Relaxed structures from a DFT study of these cases:
- Cu on Al's site in Al3Nb (I4/mmm)
- Cu on Nb's site in Al3Nb (I4/mmm)

They can include metastable forms and reference structures, such as a clean host or a free molecule. Learned potentials proposed many of the starting structures, and made any amorphous part.

A periodic cell (Al191CuNb64), relaxed in r2SCAN:
256
Lattice="0 0 -17.1583 0 -15.3384 8.5792 -15.3384 0 8.5792" pbc="T T T"
Al -0.004 -1.913 -15.02
Al 0 -7.671 -12.866
Al 0 -3.833 -12.872
Nb -1.917 -1.92 -12.868
Al -0.004 -9.591 -10.718
Al -1.917 -7.671 -10.722
Al -3.833 -5.751 -10.724
Al -0.001 -5.751 -10.724
Al -5.75 -3.833 -10.725
Al -1.917 -3.831 -10.726
Al -7.667 -1.916 -10.725
Al -3.833 -1.913 -10.729
Al -0.002 -1.913 -10.729
Al -9.586 0.001 -10.724
Al -1.917 0.001 -10.732
Al -1.917 -9.598 -8.579
Nb -3.835 -7.665 -8.579
Nb 0 -7.665 -8.579
Al -5.751 -5.751 -8.579
Al -1.917 -5.751 -8.579
Nb -7.669 -3.834 -8.579
Nb -3.835 -3.834 -8.579
Nb 0 -3.834 -8.579
Al -9.585 -1.917 -8.579
Al -5.749 -1.915 -8.579
Al -1.917 -1.915 -8.579
Nb -11.5 0 -8.579
Nb -7.668 0 -8.579
Nb -3.834 0.001 -8.579
Nb -0.001 0.001 -8.579
Al -1.917 -15.313 -6.487
Al -3.809 -13.421 -6.487
Al -0.025 -13.421 -6.487
Al -1.917 -11.529 -6.487
Al -5.747 -11.508 -6.441
Al -7.668 -9.588 -6.434
Al -3.83 -9.591 -6.441
Al -0.004 -9.591 -6.441
Al -9.586 -7.67 -6.434
Al -5.75 -7.67 -6.434
Al -1.917 -7.671 -6.436
Al -11.505 -5.752 -6.434
Al -7.668 -5.752 -6.434
Al -3.833 -5.751 -6.435
Al -0.001 -5.751 -6.435
Al -13.423 -3.834 -6.434
Al -9.586 -3.834 -6.434
Al -5.75 -3.833 -6.434
Al -1.917 -3.831 -6.433
Al -11.505 -1.916 -6.434
Al -7.667 -1.916 -6.434
Al -3.833 -1.913 -6.43
Al -0.002 -1.913 -6.43
Al -9.586 0.001 -6.435
Al -1.917 0.001 -6.427
Al -3.829 -15.333 -4.322
Al -0.005 -15.333 -4.322
Nb -5.755 -13.421 -4.289
Nb -1.917 -13.421 -4.299
Al -11.505 -11.504 -4.286
Al -7.668 -11.504 -4.293
Al -3.829 -11.509 -4.322
Al -0.005 -11.509 -4.322
Nb -9.586 -9.586 -4.29
Nb -5.752 -9.586 -4.29
Nb -1.917 -9.584 -4.289
Al -11.504 -7.67 -4.29
Al -7.669 -7.67 -4.29
Al -3.834 -7.671 -4.293
Al 0 -7.671 -4.293
Nb -13.421 -5.752 -4.29
Nb -9.586 -5.752 -4.29
Nb -5.752 -5.752 -4.29
Nb -1.917 -5.752 -4.29
Al -11.504 -3.834 -4.29
Al -7.669 -3.834 -4.29
Al -3.834 -3.833 -4.286
Al 0 -3.833 -4.286
Nb -13.421 -1.918 -4.29
Nb -9.586 -1.918 -4.29
Nb -5.752 -1.918 -4.29
Nb -1.917 -1.92 -4.29
Al -11.505 0 -4.293
Al -7.668 0 -4.286
Al -3.833 -13.421 -2.153
Al -0.001 -13.421 -2.153
Al -1.917 -11.505 -2.153
Al -5.748 -15.336 -2.149
Al -11.505 -13.421 -2.143
Al -7.666 -13.421 -2.147
Al -13.426 -11.508 -2.139
Al -9.586 -11.505 -2.145
Al -5.748 -11.506 -2.149
Al -11.505 -9.588 -2.145
Al -7.667 -9.588 -2.145
Al -3.833 -9.591 -2.149
Al -0.002 -9.591 -2.149
Al -13.423 -7.67 -2.145
Al -9.586 -7.67 -2.145
Al -5.75 -7.671 -2.145
Al -1.917 -7.672 -2.147
Al -11.505 -5.752 -2.145
Al -7.668 -5.752 -2.145
Al -3.833 -5.753 -2.145
Al -0.001 -5.753 -2.145
Al -13.423 -3.833 -2.145
Al -9.586 -3.834 -2.145
Al -5.75 -3.834 -2.145
Al -1.917 -3.833 -2.143
Al -11.506 -1.916 -2.145
Al -7.668 -1.916 -2.145
Al -3.83 -1.913 -2.139
Al -0.004 -1.913 -2.139
Al -9.587 0.001 -2.145
Al -13.433 -13.421 0
Al -9.585 -13.421 0
Al -5.75 -13.421 0
Al -1.917 -13.421 0
Nb -15.316 -11.481 0
Nb -11.5 -11.504 0
Nb -7.668 -11.504 0
Nb -3.834 -11.505 0
Nb -0.001 -11.505 0
Al -13.418 -9.583 0
Al -9.585 -9.587 0
Al -5.749 -9.589 0
Al -1.917 -9.589 0
Nb -11.502 -7.667 0
Nb -7.669 -7.67 0
Nb -3.835 -7.67 0
Nb 0 -7.67 0
Al -13.422 -5.751 0
Al -9.586 -5.752 0
Al -5.751 -5.753 0
Al -1.917 -5.753 0
Nb -11.504 -3.834 0
Nb -7.671 -3.836 0
Nb -3.835 -3.839 0
Nb 0 -3.839 0
Al -13.424 -1.915 0
Al -9.588 -1.917 0
Al -5.755 -1.921 0
Al -1.917 -1.906 0
Nb -11.505 0 0
Nb -7.673 0 0
Nb -3.857 -0.022 0
Al -13.426 -15.334 2.139
Al -5.748 -15.336 2.149
Al -11.505 -13.421 2.143
Al -7.666 -13.421 2.147
Al -13.426 -11.508 2.139
Al -9.586 -11.505 2.145
Al -5.748 -11.506 2.149
Al -11.505 -9.588 2.145
Al -7.667 -9.588 2.145
Al -3.833 -9.591 2.149
Al -0.002 -9.591 2.149
Al -13.423 -7.67 2.145
Al -9.586 -7.67 2.145
Al -5.75 -7.671 2.145
Al -1.917 -7.672 2.147
Al -11.505 -5.752 2.145
Al -7.668 -5.752 2.145
Al -3.833 -5.753 2.145
Al -0.001 -5.753 2.145
Al -13.423 -3.833 2.145
Al -9.586 -3.834 2.145
Al -5.75 -3.834 2.145
Al -1.917 -3.833 2.143
Al -11.506 -1.916 2.145
Al -7.668 -1.916 2.145
Al -3.83 -1.913 2.139
Al -9.587 0.001 2.145
Al -3.833 -13.421 2.153
Al -0.001 -13.421 2.153
Al -1.917 -11.505 2.153
Al -3.829 -15.333 4.322
Al -0.005 -15.333 4.322
Nb -13.418 -13.421 4.29
Nb -9.586 -13.421 4.29
Nb -5.755 -13.421 4.289
Nb -1.917 -13.421 4.299
Al -11.505 -11.504 4.286
Al -7.668 -11.504 4.293
Al -3.829 -11.509 4.322
Al -0.005 -11.509 4.322
Nb -13.421 -9.586 4.29
Nb -9.586 -9.586 4.29
Nb -5.752 -9.586 4.29
Nb -1.917 -9.584 4.289
Al -11.504 -7.67 4.29
Al -7.669 -7.67 4.29
Al -3.834 -7.671 4.293
Nb -13.421 -5.752 4.29
Nb -9.586 -5.752 4.29
Nb -5.752 -5.752 4.29
Nb -1.917 -5.752 4.29
Al -11.504 -3.834 4.29
Al -7.669 -3.834 4.29
Al -3.834 -3.833 4.286
Nb -13.421 -1.918 4.29
Nb -9.586 -1.918 4.29
Nb -5.752 -1.918 4.29
Al -11.505 0 4.293
Al -7.668 0 4.286
Al -13.425 -15.336 6.43
Al -5.747 -15.334 6.441
Al -11.507 -13.421 6.433
Al -7.668 -13.421 6.436
Al -13.425 -11.506 6.43
Al -9.587 -11.505 6.435
Al -5.747 -11.508 6.441
Al -11.506 -9.588 6.434
Al -7.668 -9.588 6.434
Al -3.83 -9.591 6.441
Al -13.423 -7.671 6.434
Al -9.586 -7.67 6.434
Al -5.75 -7.67 6.434
Al -11.505 -5.752 6.434
Al -7.668 -5.752 6.434
Al -13.423 -3.834 6.434
Al -9.586 -3.834 6.434
Al -11.505 -1.916 6.434
Al -1.917 -15.313 6.487
Al -3.809 -13.421 6.487
Al -0.025 -13.421 6.487
Al -1.917 -11.529 6.487
Al -13.423 -13.421 8.579
Al -9.588 -13.421 8.579
Al -5.74 -13.421 8.579
Cu -1.917 -13.421 8.579
Nb -11.505 -11.504 8.579
Nb -7.673 -11.504 8.579
Nb -3.857 -11.481 8.579
Al -13.424 -9.589 8.579
Al -9.588 -9.587 8.579
Al -5.755 -9.583 8.579
Nb -11.504 -7.67 8.579
Nb -7.671 -7.667 8.579
Al -13.422 -5.753 8.579
Al -9.586 -5.752 8.579
Nb -11.502 -3.836 8.579
Al -13.418 -1.921 8.579
Nb -15.316 -0.022 8.579
Al -13.425 -15.336 10.729
Al -5.747 -15.334 10.718
Al -11.507 -13.421 10.726
Al -7.668 -13.421 10.722
Al -13.425 -11.506 10.729
Al -9.587 -11.505 10.724
Al -11.506 -9.588 10.725
Al -13.423 -7.671 10.725
Nb -13.418 -13.421 12.868
Nb -9.586 -13.421 12.869
Nb -13.421 -9.586 12.869
Al -13.426 -15.334 15.02

A periodic cell (Al191CuNb64), relaxed in r2SCAN:
256
Lattice="0 0 -17.1583 0 -15.3384 8.5792 -15.3384 0 8.5792" pbc="T T T"
Nb 0 -0.035 -17.126
Al 0 -1.918 -15.01
Al 0 -3.835 -12.87
Nb -1.919 -1.921 -12.864
Al -3.832 0.001 -12.876
Al 0 0 -12.875
Al 0 -9.588 -10.717
Al -1.916 -7.671 -10.724
Al -3.834 -5.753 -10.723
Al 0 -5.752 -10.723
Al -5.752 -3.834 -10.724
Al -1.917 -3.833 -10.723
Al -7.67 -1.916 -10.725
Al -3.834 -1.916 -10.724
Al 0 -1.916 -10.722
Al -9.588 0.001 -10.724
Al -5.751 0 -10.725
Al -1.917 0.001 -10.724
Al -1.917 -9.589 -8.585
Nb -3.834 -7.669 -8.579
Nb 0 -7.664 -8.576
Al -5.751 -5.752 -8.58
Al -1.917 -5.751 -8.578
Nb -7.671 -3.834 -8.579
Nb -3.835 -3.834 -8.579
Nb 0 -3.834 -8.578
Al -9.593 -1.913 -8.584
Al -5.753 -1.917 -8.579
Al -1.916 -1.915 -8.572
Nb -7.671 0 -8.58
Nb -3.838 -0.002 -8.584
Nb 0 0 -8.58
Nb 0 -11.468 -8.547
Al -1.909 -15.335 -6.443
Al -3.819 -13.421 -6.447
Al 0 -13.421 -6.448
Al -5.746 -11.508 -6.436
Al -1.909 -11.507 -6.443
Al -7.667 -9.588 -6.435
Al -3.83 -9.589 -6.435
Al 0 -9.585 -6.43
Al -9.588 -7.672 -6.434
Al -5.749 -7.67 -6.435
Al -1.917 -7.669 -6.433
Al -11.506 -5.754 -6.433
Al -7.669 -5.752 -6.434
Al -3.833 -5.749 -6.433
Al 0 -5.75 -6.433
Al -13.422 -3.835 -6.433
Al -9.589 -3.833 -6.435
Al -5.751 -3.832 -6.434
Al -1.913 -3.829 -6.433
Al -11.508 -1.914 -6.435
Al -7.672 -1.916 -6.435
Al -3.832 -1.913 -6.433
Al 0 -1.902 -6.422
Al -5.752 0 -6.436
Nb -5.752 -13.421 -4.29
Nb -1.917 -13.421 -4.289
Al -11.506 -11.504 -4.284
Al -7.668 -11.504 -4.29
Al -3.832 -11.505 -4.297
Al 0 -11.504 -4.296
Nb -9.587 -9.587 -4.29
Nb -5.752 -9.586 -4.29
Nb -1.919 -9.583 -4.285
Al -11.508 -7.675 -4.285
Al -7.669 -7.67 -4.289
Al -3.834 -7.668 -4.289
Al 0 -7.669 -4.291
Nb -13.421 -5.754 -4.289
Nb -9.587 -5.753 -4.289
Nb -5.751 -5.75 -4.289
Nb -1.917 -5.75 -4.289
Al -11.504 -3.836 -4.289
Al -7.669 -3.834 -4.289
Al -3.83 -3.828 -4.285
Al 0 -3.829 -4.287
Nb -13.419 -1.921 -4.285
Nb -9.587 -1.918 -4.29
Nb -5.752 -1.916 -4.29
Nb -1.91 -1.91 -4.289
Al -11.506 0.001 -4.297
Al -7.67 0 -4.29
Al -3.832 0 -4.284
Al -11.505 -13.421 -2.152
Al -7.669 -13.421 -2.146
Al -3.833 -13.421 -2.147
Al 0 -13.421 -2.145
Al -13.481 -11.564 -2.145
Al -9.588 -11.505 -2.145
Al -5.751 -11.504 -2.146
Al -1.917 -11.504 -2.145
Al -11.527 -9.61 -2.145
Al -7.67 -9.588 -2.146
Al -3.834 -9.587 -2.145
Al 0 -9.588 -2.143
Al -13.422 -7.671 -2.145
Al -9.594 -7.677 -2.145
Al -5.752 -7.669 -2.145
Al -1.917 -7.671 -2.144
Al -11.505 -5.753 -2.144
Al -7.669 -5.752 -2.145
Al -3.834 -5.751 -2.144
Al 0 -5.752 -2.143
Al -13.422 -3.833 -2.144
Al -9.587 -3.834 -2.145
Al -5.745 -3.827 -2.145
Al -1.916 -3.833 -2.145
Al -11.505 -1.916 -2.145
Al -7.668 -1.916 -2.146
Al -3.812 -1.894 -2.145
Al 0 -1.916 -2.137
Al -13.422 0.001 -2.145
Al -9.588 0 -2.146
Al -5.75 0.001 -2.145
Al -13.477 -13.421 -0.099
Nb -11.511 -15.331 -0.001
Al -9.593 -13.421 -0.003
Al -5.752 -13.421 0.001
Al -1.917 -13.421 0.006
Nb -11.511 -11.511 -0.001
Nb -7.671 -11.504 -0.001
Nb -3.838 -11.502 -0.005
Nb 0 -11.504 -0.001
Al -13.421 -9.589 -0.006
Al -9.593 -9.591 -0.005
Al -5.753 -9.587 0
Al -1.916 -9.589 0.007
Nb -11.505 -7.669 0
Nb -7.671 -7.67 0
Nb -3.835 -7.669 0.001
Nb 0 -7.67 0.001
Al -13.421 -5.751 0.001
Al -9.587 -5.752 0
Al -5.751 -5.752 0
Al -1.917 -5.753 0.001
Nb -11.503 -3.834 0.001
Nb -7.668 -3.834 0
Nb -3.834 -3.835 0
Nb 0 -3.84 0.003
Al -13.422 -1.915 0.007
Al -9.585 -1.917 0
Al -5.746 -1.913 -0.005
Al -1.917 -1.915 -0.006
Nb -11.5 -0.002 -0.005
Nb -7.667 0 -0.001
Al -13.429 -15.335 2.136
Al -9.592 -15.334 2.143
Al -11.519 -13.421 2.132
Al -7.671 -13.421 2.143
Al -3.836 -13.421 2.141
Al -13.429 -11.507 2.136
Al -9.592 -11.508 2.143
Al -5.752 -11.504 2.144
Al -11.508 -9.589 2.144
Al -7.672 -9.588 2.144
Al -3.832 -9.591 2.146
Al -13.422 -7.669 2.146
Al -9.589 -7.67 2.144
Al -5.751 -7.672 2.145
Al -1.913 -7.675 2.147
Al -7.669 -5.752 2.145
Al -3.833 -5.754 2.146
Al 0 -5.754 2.146
Al -11.506 -5.749 2.146
Al -13.425 -3.829 2.147
Al -9.588 -3.832 2.145
Al -5.749 -3.833 2.144
Al -1.917 -3.835 2.146
Al -11.507 -1.913 2.146
Al -7.667 -1.916 2.144
Al -3.83 -1.914 2.144
Al -9.586 0 2.144
Al -1.914 -15.331 2.153
Al 0 -13.421 2.158
Al -1.914 -11.512 2.153
Al 0 -9.602 2.158
Nb -13.421 -13.421 4.29
Nb -9.587 -13.421 4.289
Nb -5.757 -13.421 4.287
Nb -1.953 -13.421 4.257
Al -11.506 -11.505 4.282
Al -7.67 -11.504 4.289
Al -3.832 -11.504 4.295
Nb -13.419 -9.583 4.294
Nb -9.587 -9.586 4.289
Nb -5.752 -9.587 4.289
Nb -1.91 -9.593 4.291
Al -11.504 -7.668 4.29
Al -7.669 -7.67 4.29
Al -3.83 -7.675 4.294
Al 0 -7.675 4.292
Nb -13.421 -5.75 4.291
Nb -9.587 -5.75 4.29
Nb -5.751 -5.753 4.29
Nb -1.917 -5.754 4.291
Al -11.508 -3.828 4.294
Al -7.669 -3.834 4.29
Al -3.834 -3.836 4.29
Nb -13.428 -1.91 4.291
Nb -9.587 -1.916 4.289
Nb -5.752 -1.918 4.289
Al -11.506 0 4.295
Al -7.668 0 4.289
Al 0 -15.283 4.389
Al 0 -11.559 4.389
Al -1.857 -15.278 6.434
Al -11.505 -13.421 6.433
Al -7.669 -13.421 6.433
Al -3.833 -13.421 6.427
Cu 0 -13.421 6.434
Al -1.857 -11.564 6.434
Al -13.422 -11.504 6.434
Al -9.588 -11.504 6.433
Al -5.75 -11.505 6.434
Al -11.505 -9.587 6.434
Al -7.668 -9.588 6.434
Al -3.812 -9.61 6.434
Al -13.422 -7.671 6.436
Al -9.587 -7.669 6.434
Al -5.745 -7.677 6.434
Al -11.505 -5.751 6.435
Al -7.669 -5.752 6.434
Al -13.422 -3.833 6.434
Al -9.594 -3.827 6.434
Al -11.527 -1.894 6.434
Al -1.862 -13.421 8.48
Nb -3.828 -15.331 8.578
Al -13.421 -13.421 8.585
Al -9.586 -13.421 8.581
Al -5.746 -13.421 8.576
Nb -11.5 -11.502 8.575
Nb -7.667 -11.504 8.578
Nb -3.828 -11.511 8.578
Al -13.422 -9.589 8.586
Al -9.585 -9.587 8.579
Al -5.746 -9.591 8.574
Nb -11.503 -7.669 8.58
Nb -7.668 -7.67 8.579
Al -13.421 -5.753 8.58
Al -9.587 -5.752 8.579
Nb -11.505 -3.835 8.579
Al -13.421 -1.915 8.573
Al -13.425 -15.331 10.732
Al -5.746 -15.334 10.722
Al -11.503 -13.421 10.72
Al -7.667 -13.421 10.723
Al -13.425 -11.512 10.732
Al -9.586 -11.504 10.723
Al -11.507 -9.591 10.725
Al -13.425 -7.675 10.726
Nb -13.386 -13.421 12.837
Nb -9.582 -13.421 12.866
Nb -13.428 -9.593 12.87
Al -13.481 -15.278 15.014

A periodic cell (Al192CuNb63), relaxed in r2SCAN:
256
Lattice="0 0 -17.1583 0 -15.3384 8.5792 -15.3384 0 8.5792" pbc="T T T"
Al 0 -1.943 -15.021
Al -1.943 0 -15.021
Al 0 -3.841 -12.871
Nb -1.907 -1.907 -12.898
Al -3.841 0 -12.871
Al 0 0 -12.911
Al 0 -9.587 -10.73
Al -1.919 -7.67 -10.725
Al -3.835 -5.751 -10.725
Al 0 -5.754 -10.725
Al -5.751 -3.835 -10.725
Al -1.916 -3.837 -10.725
Al -7.67 -1.919 -10.725
Al -3.837 -1.916 -10.725
Al 0 -1.914 -10.729
Al -9.587 0 -10.73
Al -5.754 0 -10.725
Al -1.914 0 -10.729
Nb 0 -11.494 -8.579
Al -1.925 -9.581 -8.579
Nb -3.835 -7.666 -8.579
Nb 0 -7.677 -8.579
Al -5.75 -5.75 -8.579
Al -1.917 -5.753 -8.579
Nb -7.666 -3.835 -8.579
Nb -3.83 -3.83 -8.579
Nb 0 -3.83 -8.579
Al -9.581 -1.925 -8.579
Al -5.753 -1.917 -8.579
Al -1.916 -1.916 -8.579
Nb -11.494 0 -8.579
Nb -7.677 0 -8.579
Nb -3.83 0 -8.579
Nb 0 0 -8.579
Al -3.842 -13.413 -6.448
Al 0 -13.395 -6.442
Al -5.756 -11.5 -6.435
Al -1.926 -11.497 -6.448
Al -7.671 -9.585 -6.434
Al -3.838 -9.582 -6.435
Al 0 -9.587 -6.429
Al -9.585 -7.671 -6.434
Al -5.753 -7.668 -6.434
Al -1.919 -7.67 -6.434
Al -11.5 -5.756 -6.435
Al -7.668 -5.753 -6.434
Al -3.835 -5.751 -6.433
Al 0 -5.754 -6.433
Al -13.413 -3.842 -6.448
Al -9.582 -3.838 -6.435
Al -5.751 -3.835 -6.433
Al -1.916 -3.837 -6.433
Al -11.497 -1.926 -6.448
Al -7.67 -1.919 -6.434
Al -3.837 -1.916 -6.433
Al 0 -1.914 -6.429
Al -13.395 0 -6.442
Al -9.587 0 -6.429
Al -5.754 0 -6.433
Al -1.914 0 -6.429
Nb -5.752 -13.42 -4.288
Nb -1.907 -13.432 -4.319
Al -11.507 -11.507 -4.283
Al -7.669 -11.502 -4.29
Al -3.831 -11.507 -4.296
Al 0 -11.497 -4.292
Nb -9.588 -9.588 -4.289
Nb -5.75 -9.588 -4.29
Nb -1.918 -9.586 -4.288
Al -11.502 -7.669 -4.29
Al -7.669 -7.669 -4.29
Al -3.836 -7.669 -4.29
Al 0 -7.669 -4.29
Nb -13.42 -5.752 -4.288
Nb -9.588 -5.75 -4.29
Nb -5.75 -5.75 -4.289
Nb -1.918 -5.752 -4.291
Al -11.507 -3.831 -4.296
Al -7.669 -3.836 -4.29
Al -3.831 -3.831 -4.283
Al 0 -3.841 -4.287
Nb -13.432 -1.907 -4.319
Nb -9.586 -1.918 -4.288
Nb -5.752 -1.918 -4.291
Nb -1.907 -1.907 -4.26
Al -11.497 0 -4.292
Al -7.669 0 -4.29
Al -3.841 0 -4.287
Al 0 0 -4.248
Al 0 -5.751 -2.15
Al -5.751 0 -2.15
Al -11.497 -13.413 -2.131
Al -7.67 -13.419 -2.145
Al -3.837 -13.422 -2.146
Al 0 -13.424 -2.15
Al -13.413 -11.497 -2.131
Al -9.582 -11.5 -2.145
Al -5.751 -11.504 -2.146
Al -1.916 -11.502 -2.146
Al -11.5 -9.582 -2.145
Al -7.668 -9.585 -2.145
Al -3.835 -9.587 -2.146
Al 0 -9.584 -2.146
Al -13.419 -7.67 -2.145
Al -9.585 -7.668 -2.145
Al -5.753 -7.671 -2.145
Al -1.919 -7.669 -2.145
Al -11.504 -5.751 -2.146
Al -7.671 -5.753 -2.145
Al -3.838 -5.756 -2.145
Al -13.422 -3.837 -2.146
Al -9.587 -3.835 -2.146
Al -5.756 -3.838 -2.145
Al -1.926 -3.842 -2.131
Al -11.502 -1.916 -2.146
Al -7.669 -1.919 -2.145
Al -3.842 -1.926 -2.131
Al 0 -1.943 -2.137
Al -13.424 0 -2.15
Al -9.584 0 -2.146
Al -1.943 0 -2.137
Al -13.451 -13.451 0
Al -9.581 -13.414 0
Al -5.753 -13.422 0
Al -1.916 -13.422 0
Nb -11.502 -11.502 0
Nb -7.666 -11.503 0
Nb -3.83 -11.509 0
Nb 0 -11.508 0
Al -13.414 -9.581 0
Al -9.585 -9.585 0
Al -5.75 -9.588 0
Al -1.917 -9.585 0
Nb -11.503 -7.666 0
Nb -7.669 -7.669 0
Nb -3.835 -7.672 0
Nb 0 -7.661 0
Al -13.422 -5.753 0
Al -9.588 -5.75 0
Al -5.753 -5.753 0
Al -1.925 -5.758 0
Nb -11.509 -3.83 0
Nb -7.672 -3.835 0
Nb -3.837 -3.837 0
Nb 0 -3.844 0
Al -13.422 -1.916 0
Al -9.585 -1.917 0
Al -5.758 -1.925 0
Al -1.888 -1.888 0
Nb -11.508 0 0
Nb -7.661 0 0
Nb -3.844 0 0
Cu 0 0 0
Al -11.497 -13.413 2.131
Al -7.67 -13.419 2.145
Al -3.837 -13.422 2.146
Al 0 -13.424 2.15
Al -13.413 -11.497 2.131
Al -9.582 -11.5 2.145
Al -5.751 -11.504 2.146
Al -1.916 -11.502 2.146
Al -11.5 -9.582 2.145
Al -7.668 -9.585 2.145
Al -3.835 -9.587 2.146
Al 0 -9.584 2.146
Al -13.419 -7.67 2.145
Al -9.585 -7.668 2.145
Al -5.753 -7.671 2.145
Al -1.919 -7.669 2.145
Al -11.504 -5.751 2.146
Al -7.671 -5.753 2.145
Al -3.838 -5.756 2.145
Al -13.422 -3.837 2.146
Al -9.587 -3.835 2.146
Al -5.756 -3.838 2.145
Al -1.926 -3.842 2.131
Al -11.502 -1.916 2.146
Al -7.669 -1.919 2.145
Al -3.842 -1.926 2.131
Al -13.424 0 2.15
Al -9.584 0 2.146
Al 0 -5.751 2.15
Al -5.751 0 2.15
Nb -13.432 -13.432 4.26
Nb -9.586 -13.42 4.291
Nb -5.752 -13.42 4.288
Nb -1.907 -13.432 4.319
Al -11.507 -11.507 4.283
Al -7.669 -11.502 4.29
Al -3.831 -11.507 4.296
Al 0 -11.497 4.292
Nb -13.42 -9.586 4.291
Nb -9.588 -9.588 4.289
Nb -5.75 -9.588 4.29
Nb -1.918 -9.586 4.288
Al -11.502 -7.669 4.29
Al -7.669 -7.669 4.29
Al -3.836 -7.669 4.29
Al 0 -7.669 4.29
Nb -13.42 -5.752 4.288
Nb -9.588 -5.75 4.29
Nb -5.75 -5.75 4.289
Nb -1.918 -5.752 4.291
Al -11.507 -3.831 4.296
Al -7.669 -3.836 4.29
Al -3.831 -3.831 4.283
Nb -13.432 -1.907 4.319
Nb -9.586 -1.918 4.288
Nb -5.752 -1.918 4.291
Al -11.497 0 4.292
Al -7.669 0 4.29
Al -11.502 -13.422 6.433
Al -7.669 -13.419 6.434
Al -3.842 -13.413 6.448
Al 0 -13.395 6.442
Al -13.422 -11.502 6.433
Al -9.587 -11.504 6.433
Al -5.756 -11.5 6.435
Al -1.926 -11.497 6.448
Al -11.504 -9.587 6.433
Al -7.671 -9.585 6.434
Al -3.838 -9.582 6.435
Al -13.419 -7.669 6.434
Al -9.585 -7.671 6.434
Al -5.753 -7.668 6.434
Al -11.5 -5.756 6.435
Al -7.668 -5.753 6.434
Al -13.413 -3.842 6.448
Al -9.582 -3.838 6.435
Al -11.497 -1.926 6.448
Al -13.395 0 6.442
Al -1.888 -13.451 8.579
Al -13.422 -13.422 8.579
Al -9.585 -13.422 8.579
Al -5.758 -13.414 8.579
Nb -11.509 -11.509 8.579
Nb -7.672 -11.503 8.579
Nb -3.837 -11.502 8.579
Al -13.422 -9.585 8.579
Al -9.588 -9.588 8.579
Al -5.753 -9.585 8.579
Nb -11.503 -7.672 8.579
Nb -7.669 -7.669 8.579
Al -13.414 -5.758 8.579
Al -9.585 -5.753 8.579
Nb -11.502 -3.837 8.579
Al -13.451 -1.888 8.579
Al -11.502 -13.422 10.725
Al -7.669 -13.419 10.725
Al -13.422 -11.502 10.725
Al -9.587 -11.504 10.725
Al -11.504 -9.587 10.725
Al -13.419 -7.669 10.725
Nb -13.432 -13.432 12.898
Nb -9.586 -13.42 12.867
Nb -13.42 -9.586 12.867
